Relaxed structures: KTaO3/KTa0.5Nb0.5O3 on GdScO3(001)

Each layer is strained to the substrate's lattice, and an alloy is one ordered cell. In a superlattice, the layers' middles were held while the interfaces relaxed.

A superlattice of the two layers (K24Nb5O72Ta19), relaxed in r2SCAN:
120
Lattice="5.601 0 0 0 5.601 0 0.0005 0 48.0352" pbc="T T T"
Ta 0 0 0.001
O 1.401 1.401 0.001
O 4.201 1.4 0.001
Ta 2.801 2.8 0.001
O 1.401 4.2 0.001
O 4.201 4.2 0.001
O 0 0 2
K 2.801 0 2.006
K 0 2.8 2.006
O 2.8 2.8 2.003
Nb 0 0 4.006
O 1.401 1.4 4.006
O 4.201 1.4 4.006
Ta 2.801 2.8 4.004
O 1.401 4.201 4.006
O 4.201 4.2 4.006
O 0 0 6.011
K 2.801 0 6.008
K 0 2.8 6.008
O 2.801 2.8 6.004
Ta 0 0 8.011
O 1.4 1.4 8.011
O 4.201 1.4 8.011
Nb 2.801 2.8 8.011
O 1.4 4.201 8.011
O 4.201 4.201 8.011
O 0 0 10.011
K 2.801 0 10.014
K 0 2.801 10.014
O 2.801 2.801 10.017
Nb 0 0 12.016
O 1.401 1.401 12.017
O 4.201 1.4 12.016
Ta 2.801 2.8 12.016
O 1.401 4.201 12.017
O 4.201 4.2 12.016
O 0 0 14.022
K 2.801 0 14.019
K 0 2.8 14.019
O 2.801 2.8 14.016
Ta 0 0 16.022
O 1.4 1.4 16.022
O 4.201 1.4 16.022
Nb 2.801 2.8 16.022
O 1.4 4.201 16.022
O 4.201 4.201 16.022
O 0 0 18.021
K 2.801 0 18.024
K 0 2.8 18.024
O 2.801 2.8 18.029
Nb 0 0 20.027
O 1.401 1.4 20.027
O 4.201 1.4 20.027
Ta 2.801 2.8 20.028
O 1.401 4.2 20.027
O 4.201 4.2 20.027
O 0 0 22.032
K 2.801 0 22.026
K 0.001 2.8 22.026
O 2.801 2.8 22.029
Ta 0 0 24.031
O 1.401 1.4 24.03
O 4.201 1.4 24.03
Ta 2.801 2.8 24.03
O 1.401 4.201 24.03
O 4.201 4.2 24.03
O 0.001 0 26.032
K 2.801 0 26.031
K 0 2.8 26.031
O 2.8 2.8 26.031
Ta 0 0 28.032
O 1.401 1.401 28.032
O 4.201 1.4 28.031
Ta 2.801 2.801 28.031
O 1.401 4.201 28.032
O 4.201 4.2 28.031
O 0 0 30.032
K 2.801 0 30.032
K 0 2.801 30.032
O 2.802 2.801 30.032
Ta 0 0 32.032
O 1.4 1.401 32.031
O 4.201 1.4 32.033
Ta 2.801 2.8 32.032
O 1.401 4.201 32.031
O 4.202 4.2 32.033
O 0.001 0 34.033
K 2.801 0 34.033
K 0 2.8 34.033
O 2.8 2.801 34.033
Ta 0 0 36.033
O 1.4 1.401 36.034
O 4.201 1.4 36.032
Ta 2.801 2.8 36.033
O 1.401 4.201 36.034
O 4.202 4.2 36.032
K 2.801 0 38.033
O 5.601 0 38.033
K 0.001 2.801 38.033
O 2.802 2.8 38.033
Ta 0.001 0 40.034
O 1.401 1.4 40.033
O 4.201 1.4 40.034
Ta 2.801 2.8 40.034
O 1.401 4.201 40.033
O 4.201 4.2 40.034
O 0.001 0 42.034
K 2.801 0 42.034
K 0.001 2.8 42.034
O 2.801 2.8 42.034
Ta 0.001 0 44.035
O 1.401 1.401 44.035
O 4.201 1.4 44.035
Ta 2.801 2.801 44.035
O 1.401 4.201 44.035
O 4.202 4.2 44.035
O 0 0 46.035
K 2.801 0 46.036
K 0.001 2.801 46.036
O 2.801 2.801 46.036
